Relaxed structures from a DFT study of these cases:
- MoCl5 adsorbed on a full inhibitor layer of hexanethiol (bound by HexSH → C6H13S* + ½ H2; 6.1 per nm²) on bare W(110)
- the reaction MoCl5 → MoCl4* + Cl* at a full inhibitor layer of hexanethiol (bound by HexSH → C6H13S* + ½ H2; 6.1 per nm²) on bare W(110)
- the reaction [C6H13S]* + MoCl5 → Cl* + [C6H13S]MoCl4 at a full inhibitor layer of hexanethiol (bound by HexSH → C6H13S* + ½ H2; 6.1 per nm²) on bare W(110)
- MoCl5 adsorbed on a full inhibitor layer of hexanethiol (bound by HexSH → C6H13S* + ½ H2; 6.1 per nm²), less one molecule per cell, on bare W(110)
- the reaction [C6H13S]* + MoCl5 → Cl* + [C6H13S]MoCl4 at a full inhibitor layer of hexanethiol (bound by HexSH → C6H13S* + ½ H2; 6.1 per nm²), less one molecule per cell, on bare W(110)
- the reaction MoCl5 → MoCl5* (between the inhibitors) at a full inhibitor layer of hexanethiol (bound by HexSH → C6H13S* + ½ H2; 6.1 per nm²), less one molecule per cell, on bare W(110)

They can include metastable forms and reference structures, such as a clean host or a free molecule. Learned potentials proposed many of the starting structures, and made any amorphous part.

A slab (C54Cl5H117MoS9W84, net moment 1.6 μB), relaxed in r2SCAN+rVV10 with the first 42 atoms held:
270
Lattice="12.9382 0 0 -5.9863 11.47 0 0 0 35" pbc="T T F"
W 3.862 0.273 6
W 11.586 0.819 6
W 6.373 1.365 6
W 1.159 1.912 6
W 8.883 2.458 6
W 3.669 3.004 6
W -1.545 3.55 6
W 6.179 4.096 6
W 0.965 4.643 6
W 8.69 5.189 6
W 3.476 5.735 6
W -1.738 6.281 6
W 5.986 6.827 6
W 0.772 7.374 6
W 8.497 7.92 6
W 3.283 8.466 6
W -1.931 9.012 6
W 5.793 9.558 6
W 0.579 10.104 6
W -4.635 10.651 6
W 3.09 11.197 6
W 0 0 8.235
W 7.724 0.546 8.235
W 2.51 1.092 8.235
W 10.235 1.639 8.235
W 5.021 2.185 8.235
W -0.193 2.731 8.235
W 7.531 3.277 8.235
W 2.317 3.823 8.235
W 10.042 4.37 8.235
W 4.828 4.916 8.235
W -0.386 5.462 8.235
W 7.338 6.008 8.235
W 2.124 6.554 8.235
W -3.09 7.101 8.235
W 4.635 7.647 8.235
W -0.579 8.193 8.235
W 7.145 8.739 8.235
W 1.931 9.285 8.235
W -3.283 9.832 8.235
W 4.441 10.378 8.235
W -0.772 10.924 8.235
W 8.871 2.462 10.447
W 3.678 2.996 10.446
W -1.749 6.286 10.447
W 5.996 6.819 10.446
W 0.567 10.109 10.447
W -4.625 10.642 10.447
W 3.854 0.277 10.451
W 11.59 0.824 10.486
W 6.38 1.36 10.451
W 1.159 1.909 10.506
W -1.547 3.55 10.507
W 6.171 4.101 10.451
W 0.969 4.648 10.486
W 8.698 5.183 10.45
W 3.476 5.733 10.506
W 0.77 7.373 10.507
W 8.489 7.924 10.45
W 3.286 8.472 10.485
W -1.924 9.007 10.451
W 5.794 9.556 10.506
W 3.087 11.196 10.507
W 7.713 0.548 12.627
W 2.517 1.083 12.625
W 5.037 2.187 12.625
W -0.177 2.758 12.613
W 7.525 3.292 12.625
W 10.031 4.372 12.626
W 4.834 4.907 12.623
W 7.356 6.01 12.623
W 2.141 6.582 12.614
W -3.096 7.116 12.624
W -0.59 8.195 12.627
W 7.152 8.73 12.625
W -3.267 9.833 12.626
W 4.458 10.405 12.614
W -0.779 10.939 12.626
W 10.197 1.689 12.782
W 2.38 3.815 12.782
W -0.422 5.512 12.783
W 4.697 7.637 12.778
W 1.893 9.336 12.782
W -5.924 11.46 12.782
S 11.886 1.311 14.466
S 8.394 2.025 14.511
S 3.51 2.367 14.51
S 1.266 5.136 14.469
S -2.226 5.85 14.509
S 5.83 6.197 14.506
S 3.58 8.953 14.465
S 0.09 9.672 14.512
S -4.794 10.01 14.514
H 3.471 0.338 15.796
H 6.619 1.073 15.819
H 5.779 4.157 15.774
H 8.941 4.892 15.817
H 8.105 7.978 15.797
H -1.684 8.719 15.822
H 8.124 0.155 16.021
C 7.692 1.16 16.016
H 1.965 1.252 15.999
C 3.056 1.33 16.001
H 10.447 3.976 16.013
C 10.014 4.981 16.012
H 4.276 5.075 15.981
C 5.367 5.148 15.984
H -0.181 7.798 16.018
C -0.611 8.804 16.017
H 6.597 8.89 15.999
C 7.688 8.968 16.004
H 10.369 0.514 16.119
C 11.456 0.6 16.14
H 1.267 3.421 16.121
H -0.251 4.335 16.121
C 0.836 4.423 16.143
H 3.583 7.233 16.112
H 2.064 8.147 16.116
C 3.151 8.235 16.136
H 5.899 11.067 16.119
H 4.695 1.982 17.222
H 7.534 2.931 17.219
H 7.009 5.785 17.211
H -3.089 6.744 17.225
H -3.614 9.62 17.229
H -0.766 10.57 17.228
C 11.943 1.405 17.321
H 0.095 1.509 17.285
C 8.007 1.942 17.276
C 3.599 1.955 17.269
H 9.086 2.129 17.334
H 11.533 2.42 17.283
H 3.277 3.002 17.332
C 1.321 5.228 17.325
H 2.411 5.337 17.287
C -2.608 5.76 17.274
C 5.912 5.763 17.256
H -1.53 5.955 17.326
H 0.907 6.242 17.29
H 5.595 6.811 17.327
C 3.638 9.04 17.316
H 4.728 9.15 17.277
C -4.71 9.592 17.275
C -0.293 9.582 17.28
H 0.786 9.768 17.336
H 3.224 10.054 17.28
H -5.032 10.639 17.336
H 5.779 3.967 18.447
H 3.484 0.171 18.483
H 6.47 1.051 18.504
H 2.049 1.167 18.537
C 3.146 1.215 18.523
C 7.554 1.218 18.54
H 8.812 4.842 18.505
H 4.359 4.984 18.526
C 5.457 5.015 18.503
C 9.893 5.024 18.536
H 8.116 7.815 18.503
H -1.826 8.679 18.507
C -0.743 8.853 18.542
C 7.776 8.858 18.534
H 8.005 0.217 18.563
H 10.437 0.614 18.643
C 11.528 0.725 18.625
H 1.317 3.525 18.645
H 10.359 4.03 18.553
C 0.913 4.545 18.63
H -0.285 7.854 18.564
H 2.144 8.234 18.643
C 3.233 8.364 18.626
H 6.679 8.81 18.55
H 5.944 11.174 18.643
H -0.178 4.432 18.652
H 3.654 7.351 18.658
C 3.634 1.865 19.812
H 4.731 1.887 19.82
C 7.918 1.961 19.82
H 9.001 2.141 19.841
H 3.318 2.916 19.833
H 7.454 2.956 19.812
C 5.969 5.642 19.791
H 7.068 5.654 19.78
C -2.685 5.767 19.817
H -1.609 5.986 19.822
H -3.185 6.744 19.829
H 5.664 6.696 19.836
C -4.67 9.529 19.81
H -3.572 9.547 19.813
C -0.381 9.596 19.822
H 0.7 9.789 19.84
H 3.254 10.152 19.821
H -4.979 10.583 19.805
H -0.857 10.586 19.819
C 11.98 1.466 19.877
H 0.134 1.577 19.864
H 11.578 2.487 19.866
C 1.368 5.285 19.88
H 2.46 5.398 19.865
H 0.965 6.306 19.873
C 3.669 9.136 19.862
H 4.759 9.264 19.851
H 3.438 0.106 21.032
H 2.029 1.131 21.029
H 5.747 3.859 20.973
C 5.486 4.922 21.042
H 7.97 0.218 21.068
H 6.425 1.03 21.056
C 3.125 1.156 21.059
C 7.506 1.212 21.081
H 10.399 4.022 21.058
H 8.819 4.76 21.06
H 4.39 4.954 21.075
C 9.889 4.993 21.077
H 8.075 7.819 21.108
H -0.297 7.857 21.078
H -1.857 8.641 21.062
C -0.78 8.842 21.085
H 6.67 8.853 21.078
C 7.767 8.871 21.09
H 10.463 0.649 21.157
C 11.554 0.759 21.157
H 1.341 3.558 21.154
H -0.144 4.477 21.174
C 0.947 4.581 21.164
H 3.688 7.47 21.225
H 2.162 8.322 21.156
C 3.248 8.474 21.168
H 5.966 11.208 21.15
C 6.06 5.515 22.316
H 7.152 5.494 22.308
C -4.686 9.579 22.346
H -4.987 10.631 22.343
C 11.998 1.473 22.425
C 3.583 1.799 22.36
H 4.673 1.804 22.45
C 7.879 1.937 22.366
H 8.958 2.105 22.425
H 3.249 2.837 22.427
H 7.391 2.913 22.431
C 1.412 5.3 22.423
C -2.701 5.732 22.361
H -1.628 5.934 22.42
H 5.759 6.56 22.436
H -3.221 6.692 22.418
C 3.65 9.281 22.393
H -3.595 9.551 22.418
C -0.418 9.58 22.366
H 0.659 9.755 22.431
H 3.222 10.287 22.363
H -0.913 10.554 22.415
H 0.148 1.578 22.46
H 11.572 2.478 22.486
H 2.501 5.385 22.457
H 1.008 6.315 22.474
H 4.735 9.389 22.463
H 3.182 1.264 23.222
H 7.586 1.365 23.248
H 5.729 4.972 23.202
H 9.953 5.159 23.244
H -0.716 9.014 23.25
H 7.845 9.123 23.248
H 11.691 0.923 23.316
H 1.098 4.773 23.325
H 3.324 8.804 23.317
Cl 3.872 6.6 24.941
Cl 7.924 6.892 24.912
Cl 5.74 9.218 25.357
Mo 5.894 6.928 25.938
Cl 6.078 4.606 26.204
Cl 5.874 7.343 28.12

A slab (C54Cl5H117MoS9W84, net moment 1.6 μB), relaxed in r2SCAN+rVV10 with the first 42 atoms held:
270
Lattice="12.9382 0 0 -5.9863 11.47 0 0 0 35" pbc="T T F"
W 3.862 0.273 6
W 11.586 0.819 6
W 6.373 1.365 6
W 1.159 1.912 6
W 8.883 2.458 6
W 3.669 3.004 6
W -1.545 3.55 6
W 6.179 4.096 6
W 0.965 4.643 6
W 8.69 5.189 6
W 3.476 5.735 6
W -1.738 6.281 6
W 5.986 6.827 6
W 0.772 7.374 6
W 8.497 7.92 6
W 3.283 8.466 6
W -1.931 9.012 6
W 5.793 9.558 6
W 0.579 10.104 6
W -4.635 10.651 6
W 3.09 11.197 6
W 0 0 8.235
W 7.724 0.546 8.235
W 2.51 1.092 8.235
W 10.235 1.639 8.235
W 5.021 2.185 8.235
W -0.193 2.731 8.235
W 7.531 3.277 8.235
W 2.317 3.823 8.235
W 10.042 4.37 8.235
W 4.828 4.916 8.235
W -0.386 5.462 8.235
W 7.338 6.008 8.235
W 2.124 6.554 8.235
W -3.09 7.101 8.235
W 4.635 7.647 8.235
W -0.579 8.193 8.235
W 7.145 8.739 8.235
W 1.931 9.285 8.235
W -3.283 9.832 8.235
W 4.441 10.378 8.235
W -0.772 10.924 8.235
W 8.871 2.462 10.448
W 3.678 2.995 10.447
W -1.749 6.286 10.448
W 5.996 6.82 10.446
W 0.568 10.109 10.448
W -4.625 10.643 10.448
W 3.854 0.277 10.451
W 11.59 0.825 10.489
W 6.38 1.361 10.452
W 1.159 1.909 10.506
W -1.547 3.55 10.506
W 6.171 4.101 10.45
W 0.969 4.648 10.489
W 8.698 5.184 10.45
W 3.477 5.733 10.505
W 0.77 7.373 10.506
W 8.489 7.925 10.45
W 3.286 8.472 10.488
W -1.924 9.007 10.451
W 5.794 9.557 10.506
W 3.087 11.197 10.506
W 7.713 0.548 12.626
W 2.516 1.081 12.625
W 5.036 2.186 12.627
W -0.177 2.759 12.615
W 7.524 3.291 12.626
W 10.03 4.371 12.626
W 4.834 4.905 12.621
W 7.356 6.009 12.622
W 2.141 6.582 12.615
W -3.096 7.115 12.624
W -0.591 8.195 12.627
W 7.152 8.729 12.626
W -3.268 9.832 12.627
W 4.457 10.404 12.615
W -0.779 10.938 12.626
W 10.197 1.689 12.783
W 2.381 3.812 12.782
W -0.424 5.512 12.782
W 4.698 7.637 12.778
W 1.892 9.336 12.782
W -5.924 11.459 12.783
S 11.885 1.309 14.467
S 8.389 2.022 14.513
S 3.507 2.354 14.516
S 1.264 5.131 14.465
S -2.232 5.846 14.511
S 5.831 6.194 14.503
S 3.577 8.949 14.464
S 0.084 9.669 14.515
S -4.795 10.002 14.518
H 3.475 0.324 15.805
H 6.61 1.074 15.819
H 5.776 4.15 15.765
H 8.93 4.893 15.816
H 8.112 7.97 15.804
H -1.696 8.722 15.821
H 8.111 0.149 16.017
H 1.965 1.231 16.005
C 7.684 1.156 16.016
C 3.056 1.314 16.01
H 10.432 3.971 16.013
C 10.003 4.977 16.012
H 4.273 5.068 15.971
C 5.365 5.142 15.976
H -0.197 7.795 16.018
C -0.622 8.803 16.018
H 6.603 8.878 16.007
C 7.694 8.96 16.011
H 10.368 0.506 16.121
C 11.455 0.593 16.14
H 1.263 3.413 16.117
H -0.256 4.326 16.115
C 0.831 4.415 16.137
H 3.577 7.226 16.113
H 2.059 8.141 16.115
C 3.146 8.228 16.135
H 5.899 11.061 16.119
H 4.69 1.971 17.235
H 7.533 2.923 17.225
C 5.908 5.756 17.249
H 7.004 5.777 17.204
H -3.097 6.738 17.23
H -3.61 9.61 17.241
H -0.775 10.565 17.235
C 11.942 1.398 17.322
H 0.093 1.506 17.284
C 3.594 1.942 17.279
C 8.003 1.933 17.277
H 9.083 2.116 17.334
H 11.528 2.412 17.287
H 3.27 2.988 17.339
C 1.314 5.22 17.319
H 2.404 5.331 17.283
C -2.616 5.753 17.275
H -1.538 5.947 17.326
H 0.899 6.234 17.283
H 5.591 6.803 17.32
C 3.633 9.033 17.316
H 4.723 9.145 17.275
C -4.706 9.583 17.283
C -0.302 9.575 17.282
H 0.778 9.761 17.338
H 3.217 10.047 17.28
H -5.028 10.63 17.345
H 5.774 3.959 18.439
H 3.481 0.164 18.505
H 6.467 1.041 18.506
C 3.143 1.207 18.539
C 7.551 1.206 18.54
H 8.804 4.832 18.506
H 4.354 4.975 18.516
C 5.451 5.007 18.493
C 9.886 5.015 18.536
H 8.111 7.802 18.504
H -1.831 8.668 18.51
C -0.748 8.842 18.544
C 7.775 8.846 18.54
H 8 0.204 18.559
H 10.441 0.597 18.644
C 11.532 0.714 18.626
H 2.046 1.16 18.556
H 1.312 3.517 18.638
H 10.351 4.02 18.55
H -0.187 4.419 18.64
C 0.904 4.536 18.622
H -0.291 7.844 18.561
H 2.141 8.225 18.644
C 3.231 8.355 18.625
H 6.678 8.802 18.553
H 5.953 11.165 18.641
H 3.652 7.342 18.654
C 3.637 1.869 19.82
H 4.734 1.895 19.817
C 7.92 1.945 19.82
H 9.004 2.122 19.839
H 3.319 2.921 19.831
H 7.46 2.942 19.814
C 5.963 5.633 19.781
H 7.061 5.648 19.77
C -2.69 5.755 19.818
H -1.613 5.971 19.822
H -3.188 6.733 19.831
H 5.656 6.687 19.827
C -4.673 9.505 19.824
H -3.575 9.521 19.83
C -0.385 9.582 19.826
H 0.696 9.775 19.841
H 3.252 10.14 19.826
H -4.98 10.559 19.83
H -0.861 10.572 19.826
C 11.981 1.453 19.879
H 0.134 1.57 19.867
H 11.573 2.472 19.871
C 1.352 5.276 19.875
H 2.443 5.394 19.864
H 0.945 6.296 19.867
C 3.668 9.124 19.863
H 4.759 9.252 19.851
H 5.743 3.847 20.955
C 5.481 4.909 21.029
H 3.457 0.129 21.071
H 7.969 0.202 21.069
H 6.427 1.017 21.057
H 2.049 1.158 21.077
C 3.146 1.18 21.087
C 7.508 1.197 21.081
H 1.327 3.546 21.145
H 10.391 4.007 21.056
H 8.812 4.749 21.059
H 4.385 4.94 21.063
C 9.883 4.979 21.076
H -0.299 7.839 21.075
H 8.061 7.775 21.092
H -1.858 8.624 21.066
C -0.78 8.824 21.087
H 6.661 8.816 21.077
C 7.758 8.829 21.092
H 5.976 11.192 21.149
H 10.466 0.623 21.154
C 11.556 0.741 21.157
H -0.163 4.459 21.159
C 0.928 4.568 21.155
H 3.691 7.454 21.221
H 2.163 8.303 21.155
C 3.25 8.457 21.167
C 6.055 5.495 22.305
H 7.148 5.477 22.294
C 11.993 1.455 22.428
C 3.634 1.848 22.365
H 4.726 1.85 22.423
C 7.884 1.921 22.366
H 8.963 2.084 22.425
H 3.306 2.889 22.421
H 7.401 2.9 22.429
C 1.386 5.286 22.415
H 2.474 5.377 22.45
C -2.705 5.716 22.361
H -1.633 5.924 22.416
H 5.751 6.537 22.436
H -3.231 6.672 22.426
C 3.649 9.26 22.396
C -4.696 9.509 22.365
H -3.605 9.482 22.436
C -0.415 9.557 22.369
H 0.662 9.731 22.432
H 3.219 10.265 22.369
H -0.909 10.531 22.423
H -4.999 10.56 22.387
H 0.142 1.564 22.468
H 11.561 2.458 22.489
H 0.977 6.299 22.468
H 4.734 9.37 22.467
H 7.587 1.353 23.248
H 5.729 4.939 23.186
H 9.957 5.135 23.242
H 11.684 0.903 23.317
H 3.259 1.336 23.252
H 1.074 4.756 23.316
H 3.324 8.778 23.317
H -0.711 8.988 23.252
H 7.836 9.03 23.256
Cl 3.749 6.509 24.876
Cl 7.829 6.694 24.978
Cl 5.681 9.049 25.423
Mo 5.76 6.74 25.925
Cl 5.855 4.398 26.084
Cl 5.692 7.057 28.121

A slab (C48Cl5H104MoS8W84, net moment 1.7 μB), relaxed in r2SCAN+rVV10 with the first 42 atoms held:
250
Lattice="12.9382 0 0 -5.9863 11.47 0 0 0 32.5" pbc="T T F"
W 3.862 0.273 6
W 11.586 0.819 6
W 6.373 1.365 6
W 1.159 1.912 6
W 8.883 2.458 6
W 3.669 3.004 6
W -1.545 3.55 6
W 6.179 4.096 6
W 0.965 4.643 6
W 8.69 5.189 6
W 3.476 5.735 6
W -1.738 6.281 6
W 5.986 6.827 6
W 0.772 7.374 6
W 8.497 7.92 6
W 3.283 8.466 6
W -1.931 9.012 6
W 5.793 9.558 6
W 0.579 10.104 6
W -4.635 10.651 6
W 3.09 11.197 6
W 0 0 8.235
W 7.724 0.546 8.235
W 2.51 1.092 8.235
W 10.235 1.639 8.235
W 5.021 2.185 8.235
W -0.193 2.731 8.235
W 7.531 3.277 8.235
W 2.317 3.823 8.235
W 10.042 4.37 8.235
W 4.828 4.916 8.235
W -0.386 5.462 8.235
W 7.338 6.008 8.235
W 2.124 6.554 8.235
W -3.09 7.101 8.235
W 4.635 7.647 8.235
W -0.579 8.193 8.235
W 7.145 8.739 8.235
W 1.931 9.285 8.235
W -3.283 9.832 8.235
W 4.441 10.378 8.235
W -0.772 10.924 8.235
W 3.853 0.279 10.458
W 11.591 0.826 10.453
W 6.383 1.367 10.456
W 1.159 1.925 10.498
W 8.887 2.458 10.466
W 3.676 2.991 10.456
W -1.532 3.557 10.498
W 6.175 4.101 10.451
W 0.974 4.656 10.48
W 8.7 5.184 10.459
W 3.479 5.729 10.491
W -1.752 6.281 10.457
W 5.987 6.821 10.465
W 0.766 7.374 10.491
W 8.493 7.93 10.455
W 3.288 8.474 10.483
W -1.926 9.011 10.453
W 5.788 9.549 10.487
W 0.574 10.102 10.466
W -4.636 10.654 10.466
W 3.084 11.188 10.488
W 7.712 0.558 12.619
W 2.5 1.085 12.646
W 5.032 2.194 12.644
W -0.232 2.666 12.62
W 7.529 3.29 12.644
W 4.838 4.913 12.616
W 7.356 6.019 12.638
W 2.157 6.608 12.612
W -3.088 7.116 12.642
W -0.585 8.202 12.62
W 7.159 8.731 12.615
W -3.272 9.835 12.647
W 4.472 10.428 12.627
W -0.773 10.946 12.637
W 0.02 0.01 12.69
W 10.236 1.661 12.688
W 10.042 4.359 12.651
W 2.35 3.81 12.769
W -0.41 5.483 12.771
W 4.657 7.656 12.786
W 1.929 9.31 12.786
S 1.352 5.27 14.406
S 8.492 2.024 14.482
S 3.473 2.372 14.52
S -2.202 5.825 14.514
S 5.811 6.145 14.527
S 3.702 9.157 14.515
S 0.056 9.638 14.522
S -4.849 10.09 14.486
H 6.612 1.249 15.749
H 8.23 8.032 15.713
H 3.355 0.326 15.781
H 10.271 0.314 15.77
H 5.982 4.087 15.756
H 8.993 4.843 15.838
H -1.835 8.916 15.808
H 5.76 10.884 15.782
H 6.631 8.772 15.915
C 7.706 8.965 15.944
H 8.002 0.169 15.972
C 7.683 1.214 15.971
H 1.88 1.3 15.983
C 2.973 1.328 15.998
H 10.526 3.962 16.032
H 4.378 4.815 15.96
C 5.451 5.018 15.979
C 10.065 4.953 16.029
H -0.469 7.804 16.018
C -0.762 8.857 16.013
C 1.337 5.231 16.245
C 4.035 9.723 16.281
C 4.821 11.012 16.33
H 1.809 4.284 16.512
H 0.282 5.179 16.517
H 3.081 6.451 16.539
H 1.582 7.35 16.508
H 4.554 8.882 16.748
H 3.044 9.803 16.735
C 2.036 6.42 16.867
H -0.112 1.169 17.075
H 11.343 2.085 17.061
H 4.621 1.949 17.23
C 8.056 1.936 17.248
H 7.684 2.968 17.21
H 6.984 5.824 17.247
H -3.018 6.741 17.218
C -4.79 9.595 17.247
H -3.701 9.728 17.239
H -0.669 10.633 17.214
C 3.526 1.905 17.282
H 9.146 2.01 17.322
C -2.575 5.739 17.288
C 5.897 5.676 17.267
H 5.458 6.679 17.335
C -0.343 9.587 17.272
H 0.752 9.615 17.328
H -5.216 10.6 17.333
H 3.191 2.944 17.393
H -1.493 5.897 17.375
C 11.109 0.055 17.737
C 11.91 1.353 17.656
H 10.181 0.223 18.296
H 1.058 3.08 18.325
H -0.445 4.002 18.323
H 5.681 10.777 18.312
H 6.42 1.185 18.444
C 1.962 6.351 18.391
H 8.183 7.767 18.402
H 6.648 8.609 18.44
H 3.515 0.102 18.471
H 7.858 0.19 18.496
H 2 0.98 18.495
C 3.088 1.112 18.512
C 7.516 1.234 18.49
H 5.931 3.869 18.453
H 10.215 3.989 18.539
H 4.407 4.725 18.489
C 5.493 4.874 18.5
H 8.769 4.975 18.527
C 9.865 5.029 18.544
C 7.735 8.768 18.462
H -1.986 8.916 18.502
C -0.889 8.932 18.536
H -0.579 7.881 18.56
H 2.389 5.403 18.74
H 0.913 6.332 18.709
H 3.732 7.52 18.738
H 2.252 8.458 18.705
C 0.126 3.247 18.872
C -0.666 1.958 19.003
C 2.682 7.512 19.06
H -0.098 1.236 19.599
H 11.366 2.141 19.589
C 3.493 1.793 19.813
H 4.584 1.922 19.832
C 7.945 1.91 19.786
H 9.041 1.967 19.822
H 3.073 2.807 19.833
H 7.593 2.95 19.791
C 5.893 5.55 19.805
C -2.606 5.71 19.825
H 6.984 5.661 19.843
H -1.51 5.769 19.821
H 5.491 6.571 19.825
H -2.964 6.748 19.839
C -4.818 9.425 19.781
H -3.734 9.592 19.801
C -0.424 9.62 19.813
H 0.672 9.653 19.832
H -5.274 10.422 19.84
H -0.752 10.668 19.809
H 0.374 3.654 19.853
C 2.624 7.475 20.581
H 3.057 6.534 20.936
H 1.577 7.465 20.902
H 8.109 7.601 20.928
H 4.404 8.669 20.907
H 2.918 9.603 20.877
H 3.418 0.018 21.028
H 7.872 0.18 21.049
H 6.361 1.062 20.973
C 7.448 1.191 21.032
H 5.82 3.78 21.024
H 4.326 4.678 20.988
C 5.414 4.798 21.04
H 6.612 8.508 20.996
C 7.702 8.617 21.002
H 1.95 0.98 21.071
C 3.044 1.048 21.064
H 10.29 3.975 21.092
H 8.789 4.884 21.076
C 9.881 4.992 21.09
H -0.623 7.88 21.058
H -2.025 8.917 21.061
C -0.929 8.932 21.074
C 3.352 8.654 21.204
Cl 11.096 0.102 21.677
C 3.511 1.727 22.344
C 7.821 1.916 22.314
H 8.894 2.109 22.344
C 5.796 5.492 22.339
H 3.321 8.64 22.294
C -4.803 9.263 22.309
H 4.602 1.81 22.376
H 3.091 2.732 22.423
Cl -0.149 2.774 22.44
H 7.317 2.882 22.392
H 6.881 5.594 22.429
C -2.623 5.71 22.359
H -1.533 5.768 22.415
H 5.366 6.496 22.389
H -3.022 6.728 22.396
H -3.714 9.291 22.403
C -0.437 9.594 22.353
H 0.655 9.591 22.403
H -5.159 10.292 22.362
H -0.766 10.635 22.412
H 3.187 1.173 23.225
H 7.568 1.331 23.2
H 5.441 4.934 23.207
H 9.977 5.179 23.249
H 7.738 8.731 23.174
H -0.811 9.076 23.238
Mo 11.688 1.04 23.687
Cl 0.685 0.518 24.696
Cl 10.439 2.588 24.732
Cl 4.571 10.762 24.753
